Relaxed structures from a DFT study of an ordered alloy with Ge on 1 of 32 Si sites in Si (Fd-3m); neutral Si31Ge cell of symmetry I-43m, in shear on (111) along [11-2]

They can include metastable forms, forms that only their symmetry keeps from distorting, and reference structures, such as a clean host or a free molecule. Many lattices were held, and may come from another functional.

The crystal with its guest (Si31Ge), relaxed in PBEsol with its shear strain held at 31.5% and its other strains free:
{"group": "Cm", "cell": {"a": 8.883, "b": 15.879, "c": 9.798, "beta": 116.85}, "sites": [["Ge", "2a", 0.0071, 0, 0.0001], ["Si", "2a", 0.0068, 0.5, 0.0001], ["Si", "2a", 0.2431, 0.5, 0.2484], ["Si", "2a", 0.2478, 0, 0.2554], ["Si", "2a", 0.255, 0.5, 0.4972], ["Si", "2a", 0.258, 0, 0.5032], ["Si", "2a", 0.4924, 0.5, 0.7444], ["Si", "2a", 0.4948, 0, 0.7515], ["Si", "4b", 0.0072, 0.2514, 0], ["Si", "4b", 0.1181, 0.3747, 0.4996], ["Si", "4b", 0.1183, 0.1252, 0.5001], ["Si", "4b", 0.1318, 0.3749, 0.7495], ["Si", "4b", 0.132, 0.1254, 0.7501], ["Si", "4b", 0.2426, 0.2501, 0.2499], ["Si", "4b", 0.2574, 0.25, 0.5001], ["Si", "4b", 0.366, 0.3724, 0], ["Si", "4b", 0.3674, 0.1243, 0.9999], ["Si", "4b", 0.3819, 0.1254, 0.2501], ["Si", "4b", 0.3823, 0.3749, 0.2507], ["Si", "4b", 0.4926, 0.2499, 0.7498]]}

The crystal with its guest (Si31Ge), relaxed in PBEsol with its shear strain held at 28% and its other strains free:
{"group": "Cm", "cell": {"a": 9.11, "b": 15.833, "c": 9.738, "beta": 117.58}, "sites": [["Ge", "2a", 0.0062, 0, 0.0004], ["Si", "2a", 0.0055, 0.5, 0.0002], ["Si", "2a", 0.244, 0.5, 0.2484], ["Si", "2a", 0.2491, 0, 0.2549], ["Si", "2a", 0.2542, 0.5, 0.4978], ["Si", "2a", 0.2564, 0, 0.5027], ["Si", "2a", 0.4939, 0.5, 0.7447], ["Si", "2a", 0.4954, 0, 0.751], ["Si", "4b", 0.0059, 0.2511, 0.0002], ["Si", "4b", 0.1193, 0.1252, 0.4997], ["Si", "4b", 0.1195, 0.3748, 0.4997], ["Si", "4b", 0.1305, 0.3749, 0.7498], ["Si", "4b", 0.1309, 0.1254, 0.7501], ["Si", "4b", 0.2438, 0.25, 0.2498], ["Si", "4b", 0.2562, 0.25, 0.5003], ["Si", "4b", 0.3672, 0.3726, 0.9998], ["Si", "4b", 0.3686, 0.1245, 0.9997], ["Si", "4b", 0.3808, 0.3749, 0.2507], ["Si", "4b", 0.3812, 0.1254, 0.2504], ["Si", "4b", 0.4938, 0.2499, 0.7497]]}

The crystal with its guest (Si31Ge), relaxed in RPBE with the lattice free:
{"group": "I-43m", "cell": {"a": 11.012}, "sites": [["Ge", "2a", 0, 0, 0], ["Si", "6b", 0, 0, 0.5], ["Si", "8c", 0.1272, 0.1272, 0.8728], ["Si", "24g", 0.0001, 0.2506, 0.7494], ["Si", "24g", 0.1247, 0.1247, 0.375]]}

The crystal with its guest (Si31Ge), relaxed in RPBE with its shear strain held at 1.4% and its other strains free:
{"group": "Cm", "cell": {"a": 10.929, "b": 15.594, "c": 9.538, "beta": 124.77}, "sites": [["Ge", "2a", 0.0003, 0, 0.0002], ["Si", "2a", 0.0002, 0.5, 0.7506], ["Si", "2a", 0.0002, 0.5, 0.0001], ["Si", "2a", 0.2494, 0.5, 0.2492], ["Si", "2a", 0.2497, 0.5, 0.4989], ["Si", "2a", 0.2509, 0, 0.5014], ["Si", "2a", 0.2543, 0, 0.2544], ["Si", "2a", 0.4998, 0.5, 0.7454], ["Si", "4b", 0.0001, 0.2506, 0.0001], ["Si", "4b", 0.1244, 0.3747, 0.7497], ["Si", "4b", 0.1249, 0.1252, 0.4995], ["Si", "4b", 0.1253, 0.3748, 0.5002], ["Si", "4b", 0.1255, 0.1252, 0.7494], ["Si", "4b", 0.2496, 0.2498, 0.2502], ["Si", "4b", 0.2502, 0.25, 0.5001], ["Si", "4b", 0.3725, 0.3728, 0.9999], ["Si", "4b", 0.3748, 0.1246, 0.9999], ["Si", "4b", 0.3749, 0.3747, 0.2506], ["Si", "4b", 0.3762, 0.1253, 0.2508], ["Si", "4b", 0.4993, 0.2502, 0.7495]]}

The crystal with its guest (Si31Ge), relaxed in RPBE with its shear strain held at 3.5% and its other strains free:
{"group": "Cm", "cell": {"a": 10.804, "b": 15.626, "c": 9.545, "beta": 124.05}, "sites": [["Ge", "2a", 0.0006, 0, 0.0004], ["Si", "2a", 0.0005, 0.5, 0.0003], ["Si", "2a", 0.2491, 0.5, 0.249], ["Si", "2a", 0.25, 0.5, 0.499], ["Si", "2a", 0.2513, 0, 0.5016], ["Si", "2a", 0.254, 0, 0.2542], ["Si", "2a", 0.4995, 0.5, 0.7452], ["Si", "2a", 0.4999, 0, 0.7504], ["Si", "4b", 0.0004, 0.2506, 0.0003], ["Si", "4b", 0.1246, 0.1252, 0.4994], ["Si", "4b", 0.1247, 0.3747, 0.7498], ["Si", "4b", 0.125, 0.3748, 0.5], ["Si", "4b", 0.1257, 0.1252, 0.7496], ["Si", "4b", 0.2493, 0.2498, 0.25], ["Si", "4b", 0.2506, 0.25, 0.5003], ["Si", "4b", 0.3722, 0.3728, 0.9997], ["Si", "4b", 0.3744, 0.1246, 0.9997], ["Si", "4b", 0.3752, 0.3747, 0.2507], ["Si", "4b", 0.3765, 0.1253, 0.251], ["Si", "4b", 0.499, 0.2502, 0.7494]]}

The crystal with its guest (Si31Ge), relaxed in RPBE with its shear strain held at 7% and its other strains free:
{"group": "Cm", "cell": {"a": 10.592, "b": 15.682, "c": 9.567, "beta": 122.92}, "sites": [["Ge", "2a", 0.0013, 0, 0.0006], ["Si", "2a", 0.001, 0.5, 0.0005], ["Si", "2a", 0.2487, 0.5, 0.2488], ["Si", "2a", 0.2504, 0.5, 0.4991], ["Si", "2a", 0.2518, 0, 0.5019], ["Si", "2a", 0.2536, 0, 0.2542], ["Si", "2a", 0.499, 0.5, 0.745], ["Si", "2a", 0.4994, 0, 0.7503], ["Si", "4b", 0.0009, 0.2507, 0.0004], ["Si", "4b", 0.1241, 0.1252, 0.4992], ["Si", "4b", 0.1245, 0.3748, 0.4998], ["Si", "4b", 0.1253, 0.3747, 0.75], ["Si", "4b", 0.1262, 0.1252, 0.7497], ["Si", "4b", 0.2488, 0.2498, 0.2498], ["Si", "4b", 0.2511, 0.25, 0.5005], ["Si", "4b", 0.3717, 0.3728, 0.9995], ["Si", "4b", 0.3739, 0.1246, 0.9995], ["Si", "4b", 0.3756, 0.3747, 0.2508], ["Si", "4b", 0.377, 0.1253, 0.2511], ["Si", "4b", 0.4985, 0.2502, 0.7492]]}

The crystal with its guest (Si31Ge), relaxed in RPBE with its shear strain held at 10.5% and its other strains free:
{"group": "Cm", "cell": {"a": 10.375, "b": 15.739, "c": 9.6, "beta": 121.86}, "sites": [["Ge", "2a", 0.0019, 0, 0.0007], ["Si", "2a", 0.0015, 0.5, 0.0006], ["Si", "2a", 0.2481, 0.5, 0.2486], ["Si", "2a", 0.2509, 0.5, 0.4991], ["Si", "2a", 0.2524, 0, 0.5021], ["Si", "2a", 0.2532, 0, 0.2542], ["Si", "2a", 0.4985, 0.5, 0.7448], ["Si", "2a", 0.4989, 0, 0.7503], ["Si", "4b", 0.0014, 0.2507, 0.0005], ["Si", "4b", 0.1236, 0.1252, 0.4991], ["Si", "4b", 0.1239, 0.3748, 0.4997], ["Si", "4b", 0.1258, 0.3747, 0.7502], ["Si", "4b", 0.1267, 0.1253, 0.7499], ["Si", "4b", 0.2482, 0.2499, 0.2497], ["Si", "4b", 0.2516, 0.25, 0.5006], ["Si", "4b", 0.3711, 0.3728, 0.9994], ["Si", "4b", 0.3733, 0.1246, 0.9994], ["Si", "4b", 0.3761, 0.3747, 0.2509], ["Si", "4b", 0.3774, 0.1253, 0.2512], ["Si", "4b", 0.498, 0.2501, 0.7492]]}

The crystal with its guest (Si31Ge), relaxed in RPBE with its shear strain held at 14% and its other strains free:
{"group": "Cm", "cell": {"a": 10.154, "b": 15.793, "c": 9.643, "beta": 120.87}, "sites": [["Ge", "2a", 0.0026, 0, 0.0008], ["Si", "2a", 0.0021, 0.5, 0.0006], ["Si", "2a", 0.2475, 0.5, 0.2485], ["Si", "2a", 0.2514, 0.5, 0.4989], ["Si", "2a", 0.2528, 0, 0.2544], ["Si", "2a", 0.253, 0, 0.5024], ["Si", "2a", 0.4978, 0.5, 0.7446], ["Si", "2a", 0.4984, 0, 0.7504], ["Si", "4b", 0.002, 0.2507, 0.0006], ["Si", "4b", 0.123, 0.1252, 0.4991], ["Si", "4b", 0.1233, 0.3748, 0.4997], ["Si", "4b", 0.1264, 0.3747, 0.7502], ["Si", "4b", 0.1273, 0.1253, 0.7499], ["Si", "4b", 0.2476, 0.2499, 0.2497], ["Si", "4b", 0.2522, 0.25, 0.5006], ["Si", "4b", 0.3705, 0.3727, 0.9994], ["Si", "4b", 0.3727, 0.1246, 0.9994], ["Si", "4b", 0.3767, 0.3747, 0.2509], ["Si", "4b", 0.378, 0.1253, 0.2512], ["Si", "4b", 0.4974, 0.2501, 0.7492]]}

The crystal with its guest (Si31Ge), relaxed in RPBE with its shear strain held at 17.5% and its other strains free:
{"group": "Cm", "cell": {"a": 9.927, "b": 15.853, "c": 9.691, "beta": 119.95}, "sites": [["Ge", "2a", 0.0034, 0, 0.0008], ["Si", "2a", 0.0027, 0.5, 0.0006], ["Si", "2a", 0.2469, 0.5, 0.2484], ["Si", "2a", 0.2518, 0.5, 0.4987], ["Si", "2a", 0.2524, 0, 0.2546], ["Si", "2a", 0.2537, 0, 0.5026], ["Si", "2a", 0.4971, 0.5, 0.7443], ["Si", "2a", 0.4979, 0, 0.7505], ["Si", "4b", 0.0027, 0.2508, 0.0006], ["Si", "4b", 0.1224, 0.1252, 0.4991], ["Si", "4b", 0.1227, 0.3748, 0.4997], ["Si", "4b", 0.1271, 0.3747, 0.7502], ["Si", "4b", 0.1279, 0.1253, 0.75], ["Si", "4b", 0.2469, 0.2499, 0.2496], ["Si", "4b", 0.2529, 0.25, 0.5006], ["Si", "4b", 0.3698, 0.3726, 0.9994], ["Si", "4b", 0.372, 0.1245, 0.9994], ["Si", "4b", 0.3774, 0.3747, 0.2509], ["Si", "4b", 0.3786, 0.1254, 0.2512], ["Si", "4b", 0.4967, 0.2501, 0.7492]]}

The crystal with its guest (Si31Ge), relaxed in RPBE with its shear strain held at 21% and its other strains free:
{"group": "Cm", "cell": {"a": 9.698, "b": 15.904, "c": 9.745, "beta": 119.1}, "sites": [["Ge", "2a", 0.4958, 0.5, 0.9992], ["Si", "2a", 0.0026, 0.5, 0.2492], ["Si", "2a", 0.0037, 0, 0.2561], ["Si", "2a", 0.2454, 0.5, 0.4971], ["Si", "2a", 0.2477, 0, 0.5017], ["Si", "2a", 0.2481, 0.5, 0.7449], ["Si", "2a", 0.2539, 0, 0.7518], ["Si", "2a", 0.4967, 0, 0.9995], ["Si", "4b", 0.0041, 0.2499, 0.2508], ["Si", "4b", 0.1207, 0.3746, 0.749], ["Si", "4b", 0.1218, 0.1252, 0.7492], ["Si", "4b", 0.1289, 0.3755, 0.0005], ["Si", "4b", 0.131, 0.1275, 0.0006], ["Si", "4b", 0.2463, 0.25, 0.4995], ["Si", "4b", 0.2539, 0.2501, 0.7503], ["Si", "4b", 0.3713, 0.3746, 0.25], ["Si", "4b", 0.3721, 0.1253, 0.2499], ["Si", "4b", 0.3781, 0.1252, 0.5003], ["Si", "4b", 0.3784, 0.3748, 0.5008], ["Si", "4b", 0.4965, 0.249, 0.9995]]}

The crystal with its guest (Si31Ge), relaxed in RPBE with its shear strain held at 24.5% and its other strains free:
{"group": "Cm", "cell": {"a": 9.473, "b": 15.936, "c": 9.807, "beta": 118.3}, "sites": [["Ge", "2a", 0.4949, 0.5, 0.9994], ["Si", "2a", 0.0033, 0.5, 0.249], ["Si", "2a", 0.0049, 0, 0.2564], ["Si", "2a", 0.2444, 0.5, 0.4969], ["Si", "2a", 0.247, 0, 0.5023], ["Si", "2a", 0.2489, 0.5, 0.7444], ["Si", "2a", 0.2547, 0, 0.7518], ["Si", "2a", 0.4957, 0, 0.9996], ["Si", "4b", 0.0051, 0.25, 0.2506], ["Si", "4b", 0.1199, 0.3745, 0.7492], ["Si", "4b", 0.1207, 0.1252, 0.7492], ["Si", "4b", 0.13, 0.3756, 0.0004], ["Si", "4b", 0.1319, 0.1277, 0.0005], ["Si", "4b", 0.2452, 0.25, 0.4996], ["Si", "4b", 0.2549, 0.25, 0.7503], ["Si", "4b", 0.3704, 0.3746, 0.2499], ["Si", "4b", 0.3711, 0.1253, 0.25], ["Si", "4b", 0.3792, 0.1253, 0.5003], ["Si", "4b", 0.3793, 0.3748, 0.5006], ["Si", "4b", 0.4955, 0.2488, 0.9996]]}

The crystal with its guest (Si31Ge), relaxed in RPBE with its shear strain held at 28% and its other strains free:
{"group": "Cm", "cell": {"a": 9.242, "b": 15.991, "c": 9.869, "beta": 117.56}, "sites": [["Ge", "2a", 0.494, 0.5, 0.9996], ["Si", "2a", 0.0039, 0.5, 0.2486], ["Si", "2a", 0.0062, 0, 0.2568], ["Si", "2a", 0.2434, 0.5, 0.4966], ["Si", "2a", 0.2465, 0, 0.5029], ["Si", "2a", 0.2496, 0.5, 0.7437], ["Si", "2a", 0.2555, 0, 0.7519], ["Si", "2a", 0.4948, 0, 0.9997], ["Si", "4b", 0.0061, 0.25, 0.2504], ["Si", "4b", 0.1192, 0.3745, 0.7495], ["Si", "4b", 0.1195, 0.1252, 0.7492], ["Si", "4b", 0.131, 0.3757, 0.0003], ["Si", "4b", 0.1329, 0.1279, 0.0003], ["Si", "4b", 0.2442, 0.25, 0.4998], ["Si", "4b", 0.2559, 0.25, 0.7502], ["Si", "4b", 0.3695, 0.3745, 0.2499], ["Si", "4b", 0.37, 0.1252, 0.2503], ["Si", "4b", 0.3802, 0.3747, 0.5003], ["Si", "4b", 0.3802, 0.1253, 0.5003], ["Si", "4b", 0.4944, 0.2487, 0.9997]]}

The crystal with its guest (Si31Ge), relaxed in RPBE with its shear strain held at 35% and its other strains free:
{"group": "Cm", "cell": {"a": 8.768, "b": 16.122, "c": 9.967, "beta": 115.93}, "sites": [["Ge", "2a", 0.4922, 0.5, 0.9998], ["Si", "2a", 0.0048, 0.5, 0.2479], ["Si", "2a", 0.0096, 0, 0.258], ["Si", "2a", 0.2409, 0.5, 0.4954], ["Si", "2a", 0.2454, 0, 0.5044], ["Si", "2a", 0.2516, 0.5, 0.7422], ["Si", "2a", 0.257, 0, 0.7524], ["Si", "2a", 0.4926, 0, 0.9999], ["Si", "4b", 0.008, 0.2503, 0.2501], ["Si", "4b", 0.1165, 0.1252, 0.749], ["Si", "4b", 0.118, 0.3745, 0.75], ["Si", "4b", 0.1337, 0.376, 0.0001], ["Si", "4b", 0.1348, 0.1285, 0.0002], ["Si", "4b", 0.2419, 0.25, 0.4999], ["Si", "4b", 0.258, 0.2497, 0.7501], ["Si", "4b", 0.3674, 0.1252, 0.2508], ["Si", "4b", 0.3679, 0.3745, 0.2497], ["Si", "4b", 0.382, 0.3747, 0.4996], ["Si", "4b", 0.3825, 0.1253, 0.5007], ["Si", "4b", 0.4922, 0.248, 0.9999]]}

The crystal with its guest (Si31Ge), relaxed in RPBE with its shear strain held at 31.5% and its other strains free:
{"group": "Cm", "cell": {"a": 9.006, "b": 16.06, "c": 9.929, "beta": 116.86}, "sites": [["Ge", "2a", 0.0068, 0, 0.0002], ["Si", "2a", 0.0059, 0.5, 0], ["Si", "2a", 0.2437, 0.5, 0.2479], ["Si", "2a", 0.2497, 0, 0.2571], ["Si", "2a", 0.254, 0.5, 0.4963], ["Si", "2a", 0.2574, 0, 0.5037], ["Si", "2a", 0.4925, 0.5, 0.7428], ["Si", "2a", 0.4957, 0, 0.7518], ["Si", "4b", 0.0064, 0.2516, 0.0001], ["Si", "4b", 0.119, 0.1253, 0.5001], ["Si", "4b", 0.119, 0.3747, 0.4997], ["Si", "4b", 0.1311, 0.1255, 0.75], ["Si", "4b", 0.1312, 0.3748, 0.7495], ["Si", "4b", 0.2432, 0.2501, 0.25], ["Si", "4b", 0.2568, 0.25, 0.5001], ["Si", "4b", 0.3664, 0.3719, 0.9999], ["Si", "4b", 0.3678, 0.1242, 0.9999], ["Si", "4b", 0.3814, 0.1255, 0.2502], ["Si", "4b", 0.3817, 0.3748, 0.2507], ["Si", "4b", 0.4932, 0.2499, 0.7499]]}
